Relaxed surfaces of Ti3AlC2 (P63/mmc)

Miller indices refer to the conventional cell with roughly a = 3.1 Å, c = 18.6 Å. A slab's termination, or an adsorbate's site, needn't be the most stable one. Unless it was free, the lattice is the bulk crystal's, which may come from another functional.

A (10-12) slab (8 Al, 16 C and 24 Ti atoms), relaxed in r2SCAN:
48
Lattice="3.069 0 0 0 19.3765 0 0 0 27.0747" pbc="T T F"
Ti 1.535 6.147 7.621
C 0 7.104 8.43
Al 1.535 3.549 8.708
Ti 0 1.226 8.789
C 1.535 19.331 9.162
Ti 1.535 8.01 9.765
Ti 0 17.9 9.81
Ti 0 5.547 9.983
C 1.535 16.416 10.154
Ti 0 15.182 10.743
C 0 9.1 10.78
Al 0 2.959 11.105
C 1.535 6.416 11.113
Ti 1.535 0.566 11.23
Al 1.535 12.733 11.157
C 0 18.634 11.76
Ti 1.535 9.958 11.863
Ti 0 7.434 12.263
Ti 1.535 17.181 12.272
Ti 1.535 4.928 12.57
C 0 15.709 12.755
Ti 1.535 14.446 13.327
C 1.535 8.51 13.4
Al 0 11.984 13.43
Al 1.535 2.288 13.645
C 0 5.762 13.674
Ti 0 19.203 13.748
C 1.535 17.94 14.32
Ti 0 9.345 14.505
Ti 1.535 6.838 14.812
Ti 0 16.468 14.803
Ti 0 4.315 15.212
C 1.535 15.015 15.315
Ti 0 13.706 15.845
Al 0 1.54 15.918
C 0 7.857 15.961
Al 1.535 11.313 15.969
C 1.535 5.173 16.294
Ti 1.535 18.467 16.332
C 0 17.233 16.921
Ti 1.535 8.726 17.092
Ti 0 6.262 17.31
Ti 1.535 15.749 17.265
C 0 14.318 17.912
Ti 1.535 13.047 18.285
Al 0 10.724 18.367
C 1.535 7.168 18.644
Ti 0 8.125 19.454

A (20-23) slab (16 Al, 32 C and 48 Ti atoms), relaxed in r2SCAN with the first 48 atoms held:
96
Lattice="3.069 0 0 1.5345 38.1097 0 0 0 28.2989" pbc="T T F"
Ti 1.535 20.351 11.636
Ti 1.535 36.997 11.573
Al 1.535 13.109 11.898
Ti 1.535 29.832 11.852
C 3.069 9.634 12.061
Ti 3.069 27.331 12.223
C 3.069 35.547 12.169
C 3.069 19.115 12.277
C 1.535 6.918 12.386
Al 3.069 3.443 12.548
Ti 1.535 24.83 12.594
Ti 1.535 34.311 12.811
Ti 1.535 1.018 12.935
Ti 1.535 17.665 12.873
Ti 1.535 10.499 13.152
Al 3.069 31.886 13.198
C 1.535 28.411 13.36
Ti 3.069 7.998 13.523
C 3.069 16.214 13.469
C 1.535 37.892 13.577
C 3.069 25.695 13.685
Al 1.535 22.22 13.848
Ti 1.535 5.497 13.894
Ti 1.535 14.978 14.11
Ti 3.069 19.795 14.235
Ti 3.069 36.441 14.172
Al 3.069 12.553 14.497
Ti 3.069 29.276 14.451
C 1.535 9.078 14.66
Ti 1.535 26.775 14.822
C 1.535 34.991 14.768
C 1.535 18.559 14.876
C 3.069 6.362 14.985
Al 1.535 2.887 15.147
Ti 3.069 24.274 15.193
Ti 3.069 33.755 15.41
Ti 3.069 0.462 15.534
Ti 3.069 17.109 15.472
Ti 3.069 9.943 15.751
Al 1.535 31.33 15.797
C 3.069 27.855 15.959
Ti 1.535 7.442 16.122
C 1.535 15.658 16.068
C 3.069 37.336 16.176
C 1.535 25.139 16.284
Al 3.069 21.664 16.447
Ti 3.069 4.941 16.493
Ti 3.069 14.422 16.709
Ti 1.535 25.859 7.68
Al 3.069 4.471 7.773
Ti 1.535 2.087 7.876
C 3.069 0.836 8.324
C 3.069 26.872 8.431
Ti 1.535 6.608 8.841
Al 1.535 23.232 8.872
Ti 3.069 20.868 9.149
Ti 3.069 37.558 9.075
C 1.535 36.096 9.522
C 1.535 19.625 9.617
Ti 1.535 27.836 9.738
C 3.069 7.556 9.766
Ti 3.069 25.348 10.015
Al 1.535 3.972 10.068
Ti 3.069 34.899 10.192
Ti 3.069 1.594 10.344
Ti 3.069 18.231 10.372
C 3.069 28.949 10.746
C 1.535 16.774 10.819
Al 1.535 32.474 10.805
C 1.535 0.316 10.976
Ti 1.535 8.51 11.036
C 1.535 26.274 11.112
Ti 3.069 6.026 11.286
Al 3.069 22.764 11.291
Ti 3.069 15.571 11.48
Ti 1.535 35.891 16.655
Ti 1.535 19.203 16.865
Al 1.535 12.005 17.057
Ti 1.535 28.762 17.052
C 3.069 8.491 17.234
Ti 3.069 26.266 17.307
C 3.069 34.497 17.425
C 3.069 17.999 17.527
C 1.535 5.772 17.602
Ti 1.535 33.254 17.898
Ti 1.535 16.541 17.973
Al 3.069 30.88 18.217
Ti 1.535 9.413 18.332
Ti 3.069 6.919 18.608
C 1.535 27.217 18.619
C 3.069 15.148 18.729
Ti 1.535 13.902 19.194
Ti 3.069 28.226 19.38
Al 3.069 11.533 19.476
C 1.535 7.876 19.909
Ti 3.069 8.894 20.661

A (10-13) slab (10 Al, 20 C and 30 Ti atoms), relaxed in r2SCAN with the first 31 atoms held:
60
Lattice="3.069 0 0 1.5345 20.2675 0 0 0 29.5953" pbc="T T F"
Al 1.535 11.802 11.743
Ti 3.069 14.257 11.83
Ti 1.535 3.949 12.237
Ti 3.069 6.474 12.354
Ti 1.535 8.999 12.471
Ti 1.535 18.959 12.878
Al 1.535 1.146 12.965
C 3.069 17.623 13.27
C 3.069 4.587 13.474
Ti 1.535 16.085 13.576
C 1.535 7.315 13.678
C 3.069 14.547 13.881
Al 3.069 10.757 14.187
Ti 1.535 13.211 14.273
Ti 3.069 2.903 14.681
Ti 1.535 5.428 14.798
Ti 3.069 7.954 14.915
Ti 3.069 17.913 15.322
Al 3.069 0.1 15.409
C 1.535 16.577 15.714
C 1.535 3.542 15.918
Ti 3.069 15.039 16.019
C 3.069 6.269 16.121
C 1.535 13.501 16.325
Al 1.535 9.711 16.63
Ti 3.069 12.165 16.717
Ti 1.535 1.857 17.124
Ti 3.069 4.383 17.241
Ti 1.535 6.908 17.358
Ti 1.535 16.868 17.765
Al 3.069 19.322 17.852
Ti 1.535 5.904 7.61
Ti 3.069 0.728 8.117
Al 1.535 3.095 8.291
C 3.069 19.673 8.32
C 3.069 6.748 8.545
Ti 1.535 18.192 8.791
C 3.069 16.628 8.949
Ti 1.535 15.379 9.387
Ti 3.069 4.949 9.816
Ti 1.535 7.445 10.015
Ti 3.069 20.02 10.456
Al 3.069 2.168 10.593
C 1.535 18.652 10.823
C 1.535 5.652 11.064
Ti 3.069 17.145 11.15
C 3.069 8.343 11.215
C 1.535 15.583 11.417
C 3.069 15.545 18.194
C 3.069 2.511 18.383
Ti 1.535 14.029 18.359
C 1.535 5.193 18.513
Al 3.069 8.837 18.823
C 3.069 12.507 18.856
Ti 1.535 11.206 19.093
Ti 1.535 3.418 19.59
Ti 3.069 5.923 19.739
Al 1.535 7.902 20.882
C 3.069 4.156 21.039
Ti 1.535 5.066 21.928

A (10-18) slab (12 Al, 24 C and 36 Ti atoms), relaxed in r2SCAN:
72
Lattice="3.069 0 0 0 28.272 0 0 0 24.6846" pbc="T T F"
Ti 0 9.384 7.332
C 1.535 10.695 7.457
Ti 0 2.196 7.579
C 0 0.301 7.906
Ti 0 12.192 7.962
Al 0 4.964 8.106
C 1.535 13.742 8.136
C 0 24.33 8.319
Ti 0 26.398 8.254
Ti 0 15.015 8.526
Ti 0 22.406 8.548
Al 0 18.638 8.566
Ti 1.535 7.307 9.105
Ti 1.535 0.391 9.234
C 0 8.696 9.258
C 1.535 26.599 9.606
Ti 1.535 10.234 9.669
Al 1.535 3.176 9.791
Ti 1.535 24.468 9.801
Al 1.535 16.884 9.932
C 1.535 22.291 9.884
C 0 11.744 9.99
Ti 1.535 13.148 10.241
Ti 1.535 20.249 10.243
Ti 0 5.352 10.913
C 1.535 6.745 11.08
Ti 0 26.674 11.081
Ti 0 8.27 11.438
C 0 24.618 11.394
Al 0 1.254 11.545
Al 0 15.15 11.495
Ti 0 22.451 11.505
C 0 20.259 11.633
C 1.535 9.785 11.79
Ti 0 18.186 11.91
Ti 0 11.175 11.981
Ti 1.535 3.391 12.703
Ti 1.535 24.652 12.775
C 0 4.781 12.894
Al 1.535 13.312 13.139
C 1.535 22.579 13.051
Ti 1.535 6.297 13.246
Ti 1.535 20.387 13.18
Al 1.535 27.688 13.189
C 1.535 18.22 13.29
C 0 7.821 13.604
Ti 1.535 16.164 13.604
Ti 1.535 9.214 13.772
Ti 0 1.418 14.444
Ti 0 22.589 14.441
C 1.535 2.822 14.695
C 0 20.547 14.801
Al 0 25.954 14.753
Al 0 11.39 14.894
Ti 0 18.37 14.884
Ti 0 4.332 15.016
C 0 16.239 15.079
C 1.535 5.87 15.427
Ti 0 14.175 15.451
Ti 0 7.259 15.58
Ti 1.535 20.432 16.136
Al 1.535 24.201 16.119
Ti 1.535 27.823 16.158
Ti 1.535 16.44 16.431
C 1.535 18.508 16.365
C 0 0.824 16.549
Al 1.535 9.602 16.579
Ti 1.535 2.374 16.723
C 1.535 14.265 16.779
Ti 1.535 12.371 17.105
C 0 3.871 17.227
Ti 1.535 5.183 17.352

A (10-16) slab (12 Al, 24 C and 36 Ti atoms), relaxed in r2SCAN:
72
Lattice="3.069 0 0 0 24.5256 0 0 0 26.8157" pbc="T T F"
Ti 0 5.858 7.579
C 1.535 10.589 7.806
Al 0 2.789 7.997
Ti 0 18.25 8.209
C 1.535 19.567 8.181
Ti 1.535 8.731 8.337
Ti 0 21.105 8.507
C 1.535 22.657 8.503
C 1.535 6.527 8.688
Ti 0 23.979 8.699
Ti 0 11.131 8.878
Ti 1.535 4.556 9.546
Al 0 14.027 9.483
C 0 9.119 9.707
Al 1.535 1.476 9.791
Ti 1.535 16.408 10.201
C 0 17.804 10.2
Ti 0 6.982 10.282
Ti 1.535 19.377 10.436
C 0 20.916 10.582
Ti 1.535 22.331 10.655
C 0 4.866 10.905
Ti 1.535 9.412 11.108
Al 1.535 12.337 11.256
Ti 0 2.919 11.612
Al 0 24.501 11.619
C 1.535 7.443 11.772
Ti 0 14.668 12.204
C 1.535 16.071 12.222
Ti 1.535 5.33 12.359
Ti 0 17.632 12.404
C 1.535 19.184 12.589
Ti 0 20.589 12.639
C 1.535 3.204 12.968
Ti 0 7.728 13.136
Al 0 10.622 13.276
Al 1.535 22.876 13.54
Ti 1.535 1.243 13.68
C 0 5.768 13.848
Ti 1.535 12.908 14.177
C 0 14.314 14.227
Ti 1.535 15.866 14.412
Ti 0 3.642 14.457
C 0 17.427 14.593
Ti 1.535 18.83 14.612
C 0 1.529 15.044
Ti 1.535 6.053 15.204
Al 1.535 8.996 15.197
Al 0 21.16 15.56
Ti 0 24.086 15.708
C 1.535 4.105 15.911
Ti 0 11.167 16.161
C 1.535 12.581 16.234
Ti 0 14.12 16.379
Ti 1.535 1.989 16.534
C 1.535 15.693 16.616
Ti 0 17.089 16.615
Al 0 7.495 17.025
C 1.535 24.379 17.109
Ti 0 4.416 17.27
Al 1.535 19.47 17.333
Ti 1.535 22.366 17.938
C 0 2.445 18.127
Ti 1.535 9.518 18.117
C 0 10.84 18.313
Ti 1.535 12.392 18.308
Ti 0 0.241 18.478
C 0 13.931 18.634
Ti 1.535 15.247 18.606
Al 1.535 6.183 18.819
C 0 22.908 19.01
Ti 1.535 3.113 19.237

A (10-17) slab (12 Al, 24 C and 36 Ti atoms), relaxed in r2SCAN with the first 27 atoms held:
72
Lattice="3.069 0 0 1.5345 26.3314 0 0 0 25.8543" pbc="T T F"
C 3.069 4.425 10.981
Al 1.535 25.872 11.112
Ti 1.535 15.892 11.163
C 3.069 17.278 11.295
Ti 3.069 2.413 11.476
Ti 1.535 18.819 11.582
Ti 1.535 8.894 11.688
C 3.069 20.361 11.869
Ti 1.535 21.747 12.001
Al 1.535 11.767 12.052
C 1.535 6.882 12.183
Ti 1.535 4.715 12.522
C 1.535 2.547 12.862
Ti 3.069 14.014 13.043
Al 3.069 23.994 12.992
C 1.535 15.4 13.175
Ti 1.535 0.535 13.357
Ti 3.069 16.941 13.463
Ti 3.069 7.016 13.568
C 1.535 18.483 13.75
Al 3.069 9.889 13.933
Ti 3.069 19.869 13.882
C 3.069 5.004 14.063
Ti 3.069 2.837 14.403
C 3.069 0.669 14.743
Ti 1.535 12.136 14.924
Al 1.535 22.116 14.873
Ti 1.535 19.734 7.43
C 3.069 21.053 7.494
Al 3.069 2.9 7.829
Ti 3.069 6.082 7.798
Ti 1.535 22.564 7.921
Ti 1.535 12.53 8.032
C 3.069 24.123 8.019
Ti 1.535 25.427 8.294
Al 1.535 15.344 8.401
C 1.535 10.663 8.488
Ti 1.535 8.547 8.799
C 1.535 6.329 9.056
Ti 3.069 17.754 9.29
Al 1.535 1.213 9.368
C 1.535 19.146 9.387
Ti 1.535 4.302 9.619
Ti 3.069 20.702 9.726
Ti 3.069 10.807 9.802
C 1.535 22.235 9.976
Ti 3.069 23.644 10.141
Al 3.069 13.633 10.182
C 3.069 8.763 10.255
Ti 3.069 6.61 10.64
C 3.069 13.539 15.076
Ti 1.535 24.98 15.239
Ti 1.535 15.067 15.32
Ti 1.535 5.146 15.437
Al 1.535 8.278 15.634
C 3.069 16.615 15.654
Ti 1.535 18.007 15.746
C 1.535 3.143 15.979
Ti 1.535 0.998 16.312
Al 3.069 20.339 16.621
C 3.069 25.189 16.679
Ti 3.069 10.356 16.765
C 1.535 11.656 17.05
Ti 3.069 13.215 17.138
Al 3.069 6.661 17.16
Ti 3.069 3.206 17.327
Ti 3.069 23.157 17.405
C 1.535 14.728 17.559
Ti 3.069 16.045 17.613
C 3.069 1.332 17.731
Ti 1.535 25.55 18.032
C 1.535 23.636 18.5

A (10-14) slab (10 Al, 20 C and 30 Ti atoms), relaxed in r2SCAN with the first 34 atoms held:
60
Lattice="3.069 0 0 0 21.4527 0 0 0 29.359" pbc="T T F"
Ti 1.535 2.962 11.967
Ti 0 19.119 12.005
C 1.535 17.747 12.243
Al 1.535 0.095 12.371
Ti 0 5.458 12.371
Al 1.535 10.821 12.371
Ti 0 16.184 12.371
C 1.535 14.621 12.499
Ti 0 13.249 12.737
Ti 1.535 7.953 12.775
C 0 3.456 13.269
C 1.535 6.142 13.782
Ti 0 1.645 14.276
Ti 1.535 17.802 14.314
C 0 16.43 14.551
Ti 1.535 4.141 14.68
Al 0 9.504 14.68
Ti 1.535 14.867 14.68
Al 0 20.23 14.68
C 0 13.304 14.808
Ti 1.535 11.932 15.045
Ti 0 6.636 15.083
C 1.535 2.139 15.577
C 0 4.825 16.09
Ti 1.535 0.328 16.584
Ti 0 16.484 16.622
C 1.535 15.113 16.86
Ti 0 2.823 16.988
Al 1.535 8.187 16.988
Ti 0 13.55 16.988
Al 1.535 18.913 16.988
C 1.535 11.987 17.116
Ti 1.535 5.319 17.392
Ti 0 10.615 17.354
Ti 0 0.256 7.508
Ti 1.535 5.442 7.596
C 1.535 20.374 7.564
C 1.535 17.287 7.832
Al 1.535 2.581 7.948
Ti 0 18.849 7.857
Ti 0 15.999 8.103
C 0 6.173 8.622
Ti 0 4.239 9.677
Ti 1.535 20.462 9.724
C 0 19.06 9.93
Al 0 1.392 10.128
Ti 1.535 17.531 10.075
Ti 1.535 6.694 10.159
C 0 15.921 10.163
Ti 1.535 14.598 10.436
C 1.535 4.791 10.998
C 0 7.451 11.456
C 0 0.831 17.906
C 1.535 3.479 18.343
Al 0 7.047 19.034
Ti 1.535 1.589 19.21
Ti 0 4.049 19.65
C 0 2.15 20.727
Al 1.535 5.897 20.973
Ti 1.535 2.959 21.712
